Relaxed structures from a DFT study of interstitial O near the interface of amorphous SiO2 on amorphous InGaZnO4

They can include metastable forms and reference structures, such as a clean host or a free molecule. Learned potentials proposed many of the starting structures, and made any amorphous part.

A periodic cell (Ga40In40O301Si70Zn40), relaxed in HSE06:
491
Lattice="11 11 0 -11 11 0 0 0 26.3236" pbc="T T T"
O -4.154 15.577 0.018
Si -1.692 10.102 0.083
Si 9.79 10.087 0.124
O 4.487 10.367 0.084
O -3.375 9.983 0.163
O 10.08 11.61 0.328
O -1.263 11.576 0.409
O -4.298 12.913 0.411
O 6.653 12.924 0.406
O 1.511 7.451 0.521
O 4.624 14.811 0.544
Zn 0.409 5.773 0.607
Zn 8.901 13.062 0.555
Zn -2.175 13.178 0.578
O -6.375 14.768 0.557
Zn 0.427 16.863 0.616
O 1.713 18.407 0.575
O 2.161 2.483 0.715
Ga -4.718 11.166 0.719
Ga 5.969 11.267 0.689
O 2.194 13.463 0.722
O 8.208 9.789 0.752
O -8.788 10.431 0.842
O 1.875 10.406 0.778
In -5.584 5.827 0.948
In 5.36 5.81 0.932
O -1.488 6.022 1.012
O 6.568 7.5 1.046
O -1.486 17.196 0.967
O -4.33 7.48 1.136
O -0.559 20.014 1.123
O -1.01 9.061 1.152
In -2.425 18.785 1.725
In -2.357 7.603 1.888
Ga 0.904 8.764 1.874
Zn 2.98 3.863 1.977
Zn 2.996 14.874 1.971
Ga 1.121 19.683 1.972
O -1.933 3.145 2.142
O 1.039 4.709 2.191
In -9.072 11.995 2.211
In 1.845 11.997 2.196
O -1.959 14.26 2.163
O 1.037 15.719 2.177
O 5.998 10.79 2.433
O -4.924 10.786 2.482
O 4.294 5.409 2.678
Zn 4.584 9.383 2.695
O 4.332 16.415 2.693
O 2.707 8.477 2.815
Zn -6.327 9.397 2.784
Ga -0.316 3.575 2.862
O -8.167 8.487 2.887
Ga -0.323 14.613 2.868
O -0.038 7.492 3.07
O 0.137 18.482 3.147
O 0.711 10.249 3.159
O -10.171 10.271 3.165
O -5.006 13.839 3.191
O 5.98 13.826 3.19
O 0.463 1.997 3.334
O 3.464 10.951 3.294
O 0.408 13.003 3.309
O -7.444 10.954 3.393
O -7.87 13.537 3.447
O 3.101 13.546 3.446
Zn 7.844 13.477 3.439
Zn -3.136 13.521 3.47
O 8.217 8.598 3.566
O -2.817 8.564 3.661
Zn 3.645 7.006 3.75
Zn 7.406 10.326 3.79
Ga -5.47 15.505 3.797
Ga 5.555 15.499 3.808
Zn 3.706 17.988 3.811
O -3.978 5.6 3.924
Zn 0.792 5.904 3.88
Zn -3.561 10.316 3.862
O -4.005 16.596 3.899
Zn 0.844 16.863 3.924
In -5.933 12.212 4.047
In 4.999 12.195 4.008
O 5.145 8.219 4.234
Ga -8.711 9.89 4.227
Ga 2.225 9.85 4.15
O 8.564 11.84 4.224
O -2.442 11.868 4.247
O -5.819 8.213 4.321
O -0.651 4.512 4.481
O -0.644 15.52 4.506
In -0.345 0.598 4.653
Zn 6.859 7.415 4.749
In -0.368 11.622 4.674
In -1.015 19.141 4.729
In -1.029 8.175 4.774
O 2.407 6.136 4.93
Zn -4.127 7.395 4.865
O 2.444 17.126 4.973
O 6.158 10.879 5.221
Ga -8.435 13.2 5.178
Ga 2.546 13.211 5.179
O -4.804 10.895 5.289
In -2.582 4.937 5.375
O -9.24 11.554 5.439
O 1.734 11.561 5.396
In -2.601 15.972 5.37
O -6.25 15.574 5.461
O 4.77 15.567 5.471
O -3.701 14.181 5.6
O 7.303 14.164 5.586
O 2.635 9.013 5.696
O -0.462 9.845 5.741
O -2.44 17.994 5.744
O -0.464 20.82 5.702
O -2.392 6.95 5.82
O -8.351 9 5.751
O -6.739 12.885 5.923
O 4.241 12.865 5.896
Zn -5.905 9.316 6.017
Zn 5.076 9.31 5.967
O 0.195 7.019 6.1
O 0.185 18.007 6.129
O -0.888 1.852 6.298
Zn -0.127 3.647 6.318
O 1.865 3.557 6.256
Ga 3.139 4.979 6.286
In 7.938 12.25 6.338
O -0.891 12.87 6.322
O 1.863 14.56 6.277
Zn -0.141 14.669 6.341
Ga 3.166 15.966 6.322
In -3.069 12.265 6.37
Ga 1.896 7.532 6.516
Ga 1.892 18.513 6.535
Ga -5.358 14.531 6.749
Ga 5.668 14.525 6.748
O -4.744 7.955 7.002
O 6.22 7.961 6.971
In 2.002 10.488 7.248
O -1.539 4.784 7.279
In -8.982 10.476 7.292
O -1.564 15.82 7.279
O 3.002 6.385 7.443
O 8.171 10.519 7.445
Ga -0.981 6.627 7.501
O -2.818 10.537 7.493
O 2.989 17.368 7.479
Ga -0.956 17.629 7.547
Zn -0.953 9.83 7.618
O -6.736 10.158 7.587
O 4.249 10.156 7.551
Ga 4.499 11.978 7.641
O -4.867 12.849 7.617
O 6.133 12.832 7.589
Zn -0.961 20.823 7.573
O -4.398 4.911 7.684
Ga -6.49 11.981 7.67
O -4.421 15.917 7.688
Ga -3.457 8.867 7.923
Ga 7.526 8.853 7.881
O -7.013 14.895 7.907
O 3.999 14.878 7.904
O 1.594 8.625 8.174
O -8.251 12.26 8.208
O 2.74 12.261 8.175
O -1.787 19.123 8.245
O 1.586 19.613 8.206
Zn -0.635 1.652 8.331
O -1.771 8.125 8.263
Zn -0.639 12.657 8.349
Zn -5.273 6.633 8.42
Zn 5.69 6.637 8.382
O -10.692 10.973 8.445
O 8.488 13.228 8.438
Ga 2.395 3.023 8.47
O 0.325 10.986 8.457
O -2.512 13.245 8.454
Ga 2.387 14.017 8.46
Ga -3.024 4.027 8.601
Ga -3.038 15.043 8.604
O 0.562 3.251 8.746
O 0.555 14.258 8.75
O 0.372 6.162 8.778
O 0.37 17.158 8.823
In 2.295 6.975 9.399
Ga -4.184 12.496 9.41
Ga 6.812 12.484 9.386
In 2.304 17.969 9.423
O -6.637 7.642 9.519
O 4.352 7.647 9.504
O -4.141 9.126 9.627
O 6.85 9.129 9.592
Ga -0.21 4.681 9.656
In -6.237 9.622 9.736
In 4.754 9.627 9.695
O -5.961 11.718 9.69
O 5.029 11.72 9.664
Ga -0.215 15.669 9.688
Zn -6.17 15.096 9.828
Zn 4.827 15.079 9.829
O -2.043 4.89 9.924
O -4.375 14.315 9.937
O 6.624 14.302 9.922
O -2.049 15.893 9.932
Zn 0.931 9.654 9.993
Zn 0.913 20.634 9.994
O -7.877 14.024 10.262
O 3.115 14.015 10.253
O -4.69 6.139 10.438
O -4.701 17.14 10.435
O 3.495 5.567 10.569
O 3.51 16.553 10.58
O -8.139 10.122 10.749
O 2.865 10.126 10.744
O -3.325 11.735 10.844
O 7.663 11.724 10.825
In -2.645 9.706 10.917
In 8.342 9.695 10.894
O 10.302 10.344 10.856
O -0.688 10.355 10.859
In -7.843 12.121 10.998
In 3.163 12.121 11.007
O 1.393 7.998 11.094
O 1.395 18.993 11.108
Ga -3.052 5.835 11.219
Ga -3.064 16.84 11.22
O 0.536 4.97 11.324
Ga -6.205 6.732 11.326
Ga 4.785 6.739 11.316
O 0.546 15.963 11.344
O -1.226 2.5 11.442
O -1.215 13.512 11.449
Zn 2.374 4.292 11.527
Zn 2.382 15.279 11.535
O -2.007 7.265 11.681
O -2.008 18.265 11.677
In -3.245 13.666 11.816
In 7.745 13.65 11.803
Ga -0.408 0.89 11.852
Ga -0.402 11.899 11.86
O 1.29 1.576 11.988
O 1.297 12.583 12
O -6.241 8.485 12.072
O 4.752 8.483 12.07
In 0.139 6.904 12.349
O -5.258 13.503 12.361
O 5.732 13.497 12.352
In 0.139 17.899 12.358
Zn -0.432 3.835 12.617
O -3.386 4.624 12.57
Zn -0.418 14.832 12.64
O -3.389 15.637 12.58
In -8.295 8.91 12.734
In 2.704 8.911 12.732
O -3.42 9.484 12.823
O 7.575 9.481 12.806
O 4.576 5.71 13.075
O -7.374 12.141 13.063
O 3.626 12.134 13.074
O 4.587 16.708 13.081
O 2.201 6.858 13.389
O -1.058 11.039 13.42
O 9.941 11.035 13.419
O 2.208 17.852 13.389
O 2.466 4.173 13.457
Zn -2.482 7.896 13.537
Ga -5.237 9.197 13.538
Ga 5.762 9.194 13.53
Si -5.866 12.544 13.545
Si 5.137 12.54 13.545
O 2.48 15.166 13.466
Zn -2.483 18.899 13.53
O -0.751 5.494 13.654
O -0.589 8.379 13.698
O -5.061 11.134 13.671
O 5.943 11.13 13.668
Zn -3.081 11.204 13.75
Zn 7.922 11.195 13.748
O -0.748 16.491 13.663
O -0.591 19.376 13.703
O -9.622 10.118 13.762
O 1.378 10.12 13.763
Si 3.13 5.622 13.898
In -5.028 15.229 13.892
In 5.985 15.225 13.894
Si 3.138 16.62 13.901
In 1.924 2.065 13.985
O -2.753 13.095 14.011
In 1.929 13.057 14.004
O 8.242 13.091 14.003
O -0.126 2.682 14.146
Si -0.156 9.868 14.151
O -0.121 13.676 14.165
Si -0.155 20.865 14.15
O -4.323 7.774 14.42
O 6.682 7.78 14.421
O -6.907 9.215 14.522
O 4.097 9.217 14.521
O -5.867 13.548 14.781
O 5.145 13.544 14.78
Si -1.518 2.539 14.971
Si -1.517 13.537 14.986
Si -1.231 5.444 15.194
Si -1.23 16.444 15.203
O -2.33 6.636 15.424
O -2.329 17.634 15.426
O -1.897 4.015 15.534
O -4.63 5.313 15.523
O 3.43 5.638 15.487
O -1.893 15.014 15.547
O -4.634 16.316 15.518
O 3.432 16.645 15.489
Si -3.976 6.735 15.632
Si -3.973 17.735 15.629
O -0.642 10.01 15.708
O -0.636 21.011 15.708
O -8.852 13.011 15.951
O 2.123 12.996 15.974
O 0.047 5.677 16.136
Si -6.933 9.69 16.085
Si 4.075 9.692 16.084
O 0.048 16.68 16.143
O -1.265 1.535 16.208
O -1.275 12.529 16.22
O -5.613 10.597 16.284
O 5.39 10.607 16.284
O -8.244 10.513 16.513
O 2.761 10.505 16.517
O -3.103 10.76 16.503
O 7.902 10.774 16.483
Si -1.495 10.992 16.66
Si 9.511 11 16.652
Si 3.602 5.123 17.016
Si 3.602 16.122 17.016
O -4.331 7.4 17.057
O 6.678 7.393 17.058
O -6.764 8.458 17.1
O 4.254 8.461 17.098
Si -8.513 12.005 17.126
Si 2.483 11.989 17.144
O -6.596 14.746 17.082
O 4.394 14.739 17.067
Si -4.493 11.187 17.26
Si 6.517 11.194 17.253
O -4.682 12.786 17.404
O 6.318 12.79 17.412
O 2.104 4.965 17.632
Si 0.583 5.507 17.634
O 2.106 15.969 17.635
Si 0.586 16.508 17.64
Si -5.725 7.5 17.877
Si 5.285 7.498 17.876
Si -6.032 13.526 17.944
Si 4.962 13.528 17.941
O 4.466 6.118 17.963
O -7.206 12.417 18.007
O 3.795 12.414 18.011
O 4.47 17.112 17.964
O -1.058 10.739 18.183
O 9.942 10.752 18.177
O 1.283 11.912 18.221
O -9.731 11.954 18.183
O 0.545 6.989 18.29
O 0.544 17.991 18.295
O -0.4 4.533 18.479
O -0.389 15.526 18.486
O -4.573 10.544 18.742
O 6.466 10.536 18.73
Si -0.061 0.71 19.026
Si -0.066 11.69 19.044
O -0.92 2.057 19.276
O -5.267 8.081 19.326
O 5.753 8.078 19.325
O -0.908 13.049 19.274
O -5.642 14.074 19.425
O 5.341 14.096 19.415
O 2.58 8.115 19.587
O 2.571 19.086 19.632
Si -0.661 3.566 19.745
Si 1.147 7.374 19.721
Si -0.649 14.557 19.749
Si 1.12 18.374 19.738
Si -5.161 9.604 19.907
Si 5.868 9.605 19.895
O 4.339 9.95 20.32
O 3.12 3.98 20.43
O -6.688 9.938 20.353
O -10.671 11.034 20.427
O 3.115 15.043 20.436
O 0.163 8.38 20.513
O 0.28 11.016 20.459
O 0.133 19.4 20.501
O 1.362 6.019 20.562
O 1.289 17.021 20.591
O 0.646 3.512 20.678
O -1.896 4.095 20.672
O 0.655 14.498 20.69
Si -6.301 14.825 20.672
Si 4.694 14.857 20.662
O -1.889 15.084 20.668
Si 3.322 8.82 20.847
O 5.255 5.337 20.873
Si -7.695 8.801 20.891
O 5.276 16.357 20.866
Si 1.776 4.559 21.079
Si 1.758 15.574 21.098
O -4.293 9.787 21.245
O 6.72 9.797 21.246
Si 0.611 9.713 21.331
Si 0.591 20.729 21.318
O 4.025 7.639 21.717
O -8.853 9.545 21.741
O 2.182 9.576 21.704
O -6.964 7.636 21.763
O -6.044 13.991 22.03
O 4.942 14.005 22.011
Si -5.988 6.388 22.08
Si 4.993 6.397 22.059
Si -2.194 14.966 22.249
Si -2.192 3.962 22.255
O 6.451 6.978 22.405
O -4.534 6.95 22.451
O -3.467 14.025 22.516
O 7.519 14.038 22.517
O 1.92 4.686 22.674
O -0.163 9.807 22.722
O 1.906 15.707 22.692
O -0.249 20.88 22.667
O -2.106 8.042 22.833
Si -4.236 10.367 22.77
Si 6.675 10.357 22.782
O -4.92 11.828 22.896
O 6.047 11.844 22.876
O -2.491 16.42 22.942
O -2.109 19.035 22.864
O -0.868 3.409 22.995
O -2.459 5.411 22.974
Si -4.89 13.426 23.001
Si 6.09 13.44 22.986
O -0.865 14.459 23.011
O -2.652 10.613 23.056
Si -3.139 6.875 23.214
O 8.239 10.552 23.19
Si -3.167 17.872 23.188
O 4.35 5.575 23.331
O 4.369 16.521 23.317
Si -1.567 9.476 23.394
Si 9.406 9.478 23.414
O -4.867 9.355 23.829
O 5.893 9.368 23.768
Si 2.905 5.038 23.883
Si 2.919 16.035 23.888
O -5.211 13.906 24.518
O 5.762 13.912 24.506
Si -0.457 3.427 24.564
Si -0.495 14.516 24.588
O 2.301 6.31 24.7
O 2.386 17.332 24.71
O 0.734 2.367 24.801
O 2.966 3.68 24.778
O -3.383 6.907 24.825
O 2.933 14.664 24.773
O -3.472 17.912 24.79
O 0.645 13.425 24.888
O -1.316 9.438 24.979
O -1.228 20.428 24.983
O -8.152 9.068 25.087
O 2.695 9.052 25.055
O -8.033 11.905 25.103
O 2.776 11.879 25.058
O -0.149 4.917 25.173
O -0.172 16.003 25.188
O -1.886 3.142 25.318
O -1.93 14.243 25.326
Si 2.236 2.354 25.421
Si 2.171 13.366 25.424
In 6.008 8.37 25.51
In -4.775 8.449 25.622
In -2.302 5.249 25.65
Si 2.664 7.542 25.681
In -2.341 16.319 25.682
Si 2.817 18.546 25.695
Si -7.809 10.469 25.882
Si 2.929 10.46 25.865
O -6.614 7.261 26.112
O 4.227 7.255 26.138
O 7.194 10.117 26.133
Si -5.065 14.229 26.094
Si 5.925 14.255 26.076
O -4.134 4.573 26.313
O -6.202 10.319 26.306

A periodic cell (Ga40In40O301Si70Zn40, charge -1, net moment 1 μB), relaxed in HSE06:
491
Lattice="11 11 0 -11 11 0 0 0 26.3236" pbc="T T T"
O 4.75 10.174 0.008
O 7.643 9.946 0.11
Si -1.691 10.118 0.117
O 10.026 11.383 0.063
O -3.379 9.991 0.174
O -4.223 4.375 0.32
O 4.343 15.226 0.324
Zn -1.679 2.035 0.426
O -4.296 12.906 0.414
O 5.467 12.861 0.418
O 1.541 7.476 0.525
O -1.262 11.585 0.466
O 1.551 18.51 0.536
Zn 0.404 5.814 0.585
Zn -2.181 13.187 0.592
O -6.371 14.752 0.551
Zn 0.425 16.819 0.562
O 2.122 2.5 0.702
Ga -4.744 11.165 0.707
Ga 6.245 11.197 0.73
O 2.176 13.465 0.661
O -8.814 10.445 0.824
O 2.137 10.394 0.821
In 5.383 5.8 0.902
In -5.607 5.915 1.023
O -1.483 17.063 0.963
O -1.488 6.055 1.05
O 6.632 7.447 1.095
O -4.306 7.511 1.137
O 7.6 12.441 1.146
O -0.998 9.075 1.172
O -1.019 20.029 1.163
In -2.342 7.637 1.917
Ga 0.955 8.756 1.895
Zn 2.986 14.92 1.889
In -2.415 18.608 1.853
Ga 0.918 19.726 1.92
O -1.661 3.256 1.952
Zn 3.018 3.883 1.952
O 1.143 4.791 2.194
In -9.053 12.001 2.19
In 1.936 12.015 2.167
O -1.937 14.253 2.179
O 1.055 15.748 2.163
O 5.984 10.672 2.48
O -4.977 10.781 2.469
O 4.341 5.42 2.678
Zn 4.56 9.369 2.7
Zn -6.407 9.392 2.757
O 4.358 16.431 2.762
Ga -0.178 3.638 2.873
O -8.283 8.469 2.873
O 2.714 8.469 2.859
Zn 7.906 13.367 2.91
Ga -0.293 14.62 2.854
O -0.03 7.522 3.088
O -10.257 10.273 3.099
O 0.743 10.275 3.115
O -0.017 18.49 3.094
O -4.989 13.851 3.192
O 6.077 13.867 3.25
O 0.473 13.025 3.301
O 0.544 2.032 3.372
O -7.497 10.943 3.386
O 3.486 10.966 3.356
O -7.828 13.538 3.415
O 3.149 13.572 3.37
Zn -3.13 13.516 3.459
O 8.16 8.559 3.64
O -2.83 8.579 3.688
Zn 3.68 6.997 3.766
Zn -3.594 10.325 3.838
Zn 7.427 10.335 3.784
Ga -5.437 15.52 3.8
Zn 3.676 18.006 3.805
O -3.953 5.642 3.929
Zn 0.83 5.96 3.894
Ga 5.597 15.514 3.855
O -3.974 16.623 3.924
Zn 0.824 16.914 3.881
In -5.965 12.223 4.014
In 5.063 12.212 3.952
O 8.556 11.914 4.125
Ga -8.79 9.862 4.176
Ga 2.224 9.881 4.168
O -2.443 11.861 4.221
O -5.845 8.237 4.297
O 5.132 8.226 4.294
O -0.594 4.54 4.489
O -0.629 15.542 4.487
In -0.391 0.649 4.632
In -0.362 11.642 4.631
Zn 6.839 7.416 4.844
In -1.035 8.189 4.791
In -1.057 19.17 4.761
Zn -4.141 7.402 4.892
O 2.431 6.155 4.955
O 2.403 17.157 4.965
Ga -8.471 13.2 5.13
Ga 2.555 13.217 5.097
In -2.545 4.915 5.323
O -4.815 10.928 5.269
O 6.217 10.941 5.253
O -9.287 11.559 5.401
O 1.718 11.582 5.383
In -2.571 15.962 5.367
O -6.236 15.584 5.461
O 4.771 15.617 5.501
O -3.697 14.196 5.601
O -8.399 9.023 5.727
O 2.599 9.038 5.718
O -0.472 9.877 5.726
O -0.492 20.866 5.681
O -2.373 6.934 5.831
O 4.231 12.857 5.836
O 7.263 14.266 5.751
O -2.416 17.972 5.827
O -6.779 12.873 5.89
Zn -5.918 9.345 5.98
Zn 5.094 9.355 5.958
O 0.203 7.045 6.112
O 0.171 18.052 6.121
O 1.867 3.559 6.235
O 1.866 14.561 6.206
O -0.938 1.886 6.28
Zn -0.124 3.661 6.347
Ga 3.147 4.977 6.293
In -3.077 12.271 6.341
In 7.867 12.296 6.259
O -0.905 12.887 6.29
Zn -0.118 14.673 6.319
Ga 3.137 15.975 6.299
Ga 1.905 7.541 6.532
Ga 1.88 18.531 6.53
Ga -5.343 14.554 6.748
Ga 5.671 14.603 6.803
O -4.749 7.978 6.964
O 6.237 7.982 6.967
In 1.981 10.508 7.239
O -1.551 4.797 7.29
In -9.009 10.501 7.256
O -1.549 15.812 7.287
O 8.156 10.577 7.423
O 2.99 6.377 7.463
Ga -1.002 6.64 7.488
O 4.26 10.178 7.536
O -2.833 10.557 7.48
O 2.959 17.372 7.47
Ga -1.002 17.661 7.515
Zn -0.965 9.857 7.604
O -6.745 10.17 7.556
Ga -6.508 11.996 7.623
Ga 4.479 12.004 7.562
O -4.883 12.863 7.593
O 6.086 12.866 7.619
Zn -0.984 20.88 7.557
O -4.417 15.935 7.698
O -4.452 4.973 7.802
Ga -3.465 8.883 7.897
Ga 7.526 8.908 7.872
O -7.016 14.89 7.895
O 3.967 14.893 7.904
O 1.61 8.648 8.201
O -8.26 12.262 8.193
O 2.742 12.266 8.164
O -1.788 19.177 8.249
O 1.597 19.645 8.209
Zn -0.688 1.667 8.312
O -1.779 8.152 8.251
Zn -0.647 12.679 8.318
Zn -5.279 6.678 8.441
Zn 5.721 6.666 8.402
O -10.704 11.008 8.427
O 0.31 11.008 8.449
O -2.522 13.248 8.438
Ga 2.383 3.021 8.454
O 8.46 13.251 8.458
Ga 2.391 14.015 8.476
Ga -3.03 4.05 8.601
Ga -3.032 15.047 8.595
O 0.55 3.271 8.714
O 0.561 14.279 8.721
O 0.355 6.189 8.783
O 0.341 17.203 8.806
In 2.293 6.977 9.407
Ga -4.196 12.499 9.385
Ga 6.785 12.499 9.389
In 2.296 17.978 9.414
O -6.646 7.657 9.514
O 4.357 7.658 9.508
Ga -0.216 4.697 9.644
O -4.157 9.129 9.601
O 6.841 9.149 9.58
In -6.256 9.64 9.697
In 4.738 9.646 9.672
O -5.971 11.729 9.669
O 5.014 11.72 9.709
Ga -0.214 15.698 9.652
Zn -6.178 15.095 9.812
Zn 4.827 15.102 9.818
O -2.046 4.892 9.942
O -4.382 14.316 9.926
O 6.611 14.312 9.95
O -2.047 15.882 9.934
Zn 0.937 9.652 9.987
Zn 0.913 20.638 9.968
O -7.889 14.027 10.249
O 3.115 14.019 10.262
O -4.685 17.161 10.436
O -4.684 6.18 10.482
O 3.509 5.567 10.568
O 3.509 16.567 10.581
O -8.14 10.13 10.743
O 2.856 10.125 10.755
O 10.306 10.345 10.842
O -3.334 11.731 10.817
O 7.66 11.735 10.823
In -2.652 9.704 10.888
In 8.339 9.715 10.873
O -0.688 10.341 10.855
In -7.838 12.127 10.994
In 3.194 12.12 11.016
O 1.398 7.993 11.104
O 1.397 18.998 11.106
Ga -3.049 5.84 11.236
Ga -3.056 16.835 11.22
O 0.544 4.967 11.314
Ga -6.212 6.739 11.345
Ga 4.794 6.745 11.315
O 0.546 15.963 11.32
O -1.221 2.496 11.441
O -1.214 13.491 11.445
Zn 2.38 4.295 11.526
Zn 2.383 15.286 11.534
O -1.993 7.269 11.683
O -1.995 18.252 11.678
Ga -0.4 0.888 11.841
In -3.245 13.657 11.796
In 7.748 13.664 11.79
Ga -0.391 11.884 11.856
O 1.296 1.576 11.99
O 1.307 12.572 12.002
O -6.253 8.487 12.082
O 4.753 8.476 12.086
In 0.142 6.9 12.349
In 0.14 17.894 12.347
O -5.253 13.495 12.358
O 5.742 13.497 12.377
Zn -0.421 3.827 12.608
O -3.378 4.626 12.585
Zn -0.413 14.823 12.616
O -3.385 15.625 12.572
In -8.3 8.912 12.728
In 2.709 8.91 12.73
O -3.425 9.485 12.799
O 7.576 9.478 12.784
O 4.589 5.704 13.073
O -7.37 12.141 13.065
O 3.634 12.131 13.09
O 4.582 16.704 13.092
O 2.211 6.852 13.391
O -1.05 11.029 13.422
O 9.948 11.031 13.407
O 2.205 17.85 13.39
O 2.48 4.168 13.459
Zn -2.475 7.91 13.527
Ga -5.237 9.196 13.535
Ga 5.769 9.193 13.535
Si -5.86 12.542 13.546
O 2.474 15.164 13.468
Zn -2.476 18.907 13.517
O -0.748 5.484 13.643
Si 5.145 12.535 13.564
O -0.582 8.371 13.712
O -5.057 11.131 13.679
O 5.953 11.125 13.677
Zn -3.075 11.197 13.732
Zn 7.93 11.201 13.709
O -0.74 16.48 13.652
O -0.584 19.373 13.695
O -9.618 10.118 13.77
O 1.387 10.113 13.773
Si 3.144 5.619 13.897
In -5.014 15.228 13.892
In 5.985 15.217 13.896
Si 3.132 16.617 13.907
In 1.929 2.058 13.993
O -2.752 13.085 13.999
In 1.928 13.051 14.005
O 8.252 13.088 14.002
O -0.117 2.679 14.146
Si -0.154 20.863 14.145
Si -0.147 9.861 14.159
O -0.121 13.674 14.154
O -4.302 7.786 14.425
O 6.71 7.798 14.438
O -6.9 9.212 14.526
O 4.108 9.216 14.534
O -5.859 13.549 14.781
O 5.15 13.538 14.8
Si -1.509 2.531 14.97
Si -1.517 13.531 14.972
Si -1.219 5.435 15.185
Si -1.221 16.43 15.192
O -2.316 6.625 15.426
O -2.308 17.628 15.431
O -1.884 4.008 15.536
O -4.63 5.319 15.516
O 3.453 5.64 15.484
O -1.901 15.007 15.53
O -4.623 16.328 15.514
O 3.422 16.643 15.496
Si -3.961 6.733 15.629
Si -3.95 17.741 15.638
O -0.63 10.011 15.716
O -0.651 21.002 15.698
O -8.879 12.982 15.965
O 2.107 12.977 15.98
O 0.074 5.668 16.109
Si -6.922 9.679 16.089
Si 4.088 9.695 16.093
O 0.064 16.638 16.13
O -1.255 1.525 16.206
O -1.273 12.531 16.212
O -5.607 10.592 16.297
O 5.388 10.632 16.289
O -8.236 10.493 16.522
O 2.765 10.493 16.531
O -3.096 10.757 16.498
O 7.901 10.779 16.509
Si -1.49 10.996 16.66
Si 9.51 10.992 16.654
Si 3.63 5.131 17.015
Si 3.604 16.12 17.021
O -4.313 7.389 17.059
O 6.708 7.391 17.075
O -6.744 8.443 17.096
O 4.288 8.472 17.112
Si -8.513 11.981 17.138
O -6.579 14.748 17.081
O 4.394 14.737 17.067
Si 2.481 11.978 17.152
Si -4.481 11.181 17.265
Si 6.514 11.208 17.266
O -4.673 12.779 17.41
O 6.318 12.805 17.43
O 2.129 4.975 17.625
Si 0.602 5.498 17.61
O 2.113 15.959 17.65
Si 0.591 16.497 17.634
Si -5.708 7.487 17.877
Si 5.315 7.508 17.893
Si -6.027 13.52 17.941
O 4.494 6.125 17.963
O -7.199 12.412 17.997
O 3.791 12.416 18.015
Si 4.956 13.533 17.953
O 4.48 17.104 17.968
O 9.961 10.724 18.171
O -1.065 10.752 18.186
O -9.703 11.902 18.226
O 1.289 11.894 18.24
O 0.54 6.976 18.272
O 0.551 17.997 18.252
O -0.377 4.507 18.436
O -0.389 15.533 18.495
O -4.542 10.533 18.747
O 6.446 10.553 18.742
Si -0.059 0.682 19.038
Si -0.065 11.686 19.057
O -0.912 2.039 19.235
O -5.247 8.069 19.324
O 5.773 8.096 19.344
O -0.885 13.057 19.292
O -5.651 14.061 19.426
O 5.314 14.104 19.429
O 2.567 8.098 19.58
O 2.581 19.11 19.579
Si -0.656 3.548 19.704
Si 1.135 7.355 19.708
Si 1.135 18.389 19.689
Si -0.64 14.568 19.765
Si -5.138 9.59 19.907
Si 5.851 9.63 19.916
O -6.667 9.934 20.334
O 4.308 9.944 20.311
O 3.1 3.947 20.443
O 1.352 5.999 20.545
O 0.142 8.358 20.493
O -10.726 11.032 20.469
O 0.256 10.997 20.471
O 3.126 15.044 20.544
O 1.319 17.038 20.535
O 0.146 19.406 20.456
O -1.903 4.075 20.601
O 0.639 3.494 20.654
O 0.661 14.532 20.709
Si -6.318 14.811 20.67
Si 4.711 14.844 20.71
O -1.892 15.082 20.677
O 5.216 5.33 20.847
Si 3.302 8.807 20.843
Si -7.688 8.802 20.853
O 5.308 16.342 20.904
Si 1.757 4.543 21.081
Si 1.753 15.615 21.132
Si 0.583 9.682 21.329
O -4.283 9.757 21.256
O 6.679 9.887 21.267
Si 0.592 20.709 21.32
O -6.985 7.622 21.723
O 4.015 7.634 21.713
O -8.839 9.556 21.7
O 2.155 9.551 21.699
Si 4.972 6.381 22.047
O -6.048 13.981 22.027
O 4.996 13.961 22.028
Si -6.011 6.387 22.096
Si -2.189 3.976 22.191
Si -2.197 14.931 22.258
O 6.437 6.926 22.382
O -4.592 6.984 22.527
O -3.471 13.984 22.502
O 7.576 13.991 22.477
O 1.892 4.695 22.676
O -0.196 9.747 22.716
O 1.83 15.836 22.721
O -2.147 18.977 22.721
O -0.202 20.759 22.701
O -2.516 5.422 22.84
Si -4.239 10.349 22.777
Si 6.739 10.386 22.826
O -0.83 3.512 22.932
O -4.939 11.804 22.874
O -2.167 8.019 22.963
Si -4.899 13.4 22.991
Si 6.149 13.474 23.043
O -0.868 14.398 22.999
O -2.507 16.369 22.982
O 8.332 10.541 23.133
O -2.659 10.603 23.071
O 6.117 11.867 23.065
Si -3.188 17.842 23.173
O 4.331 5.552 23.308
Si -3.187 6.816 23.27
O 4.315 16.528 23.316
Si -1.586 9.46 23.434
Si -1.596 20.366 23.369
O 6.057 9.324 23.799
Si 2.892 5.04 23.881
O -4.875 9.358 23.855
Si 2.887 16.022 23.918
Si -0.466 3.535 24.507
O -5.219 13.87 24.511
O 5.869 14.133 24.5
Si -0.471 14.427 24.573
O 2.913 14.552 24.627
O 2.319 6.307 24.722
O 0.69 2.438 24.794
O 2.958 3.679 24.768
O 0.659 13.305 24.834
O 2.414 17.275 24.85
O -3.448 17.901 24.778
O -3.469 6.736 24.879
O -1.357 20.148 24.941
O -1.299 9.48 25.009
O 2.784 9.032 25.052
O -8.198 9.084 25.06
O 2.913 11.824 25.072
O -8.094 11.92 25.074
O -1.904 3.169 25.221
O -0.194 4.98 25.195
O -0.124 15.913 25.162
O -1.913 14.191 25.312
Si 2.195 2.373 25.405
Si 2.196 13.278 25.372
In -4.789 8.445 25.632
In 6.162 8.482 25.628
In -2.323 16.287 25.617
Si 2.725 7.536 25.7
Si 2.766 18.591 25.742
In -2.437 5.109 25.869
Si 3.158 10.406 25.875
Si -7.849 10.488 25.853
Si -5.064 14.213 26.082
Si 5.609 14.323 26.098
O 4.273 7.233 26.164
O -6.679 7.398 26.246
Si 9.331 9.973 26.309
O -6.238 10.364 26.272
O -4.144 15.553 26.305
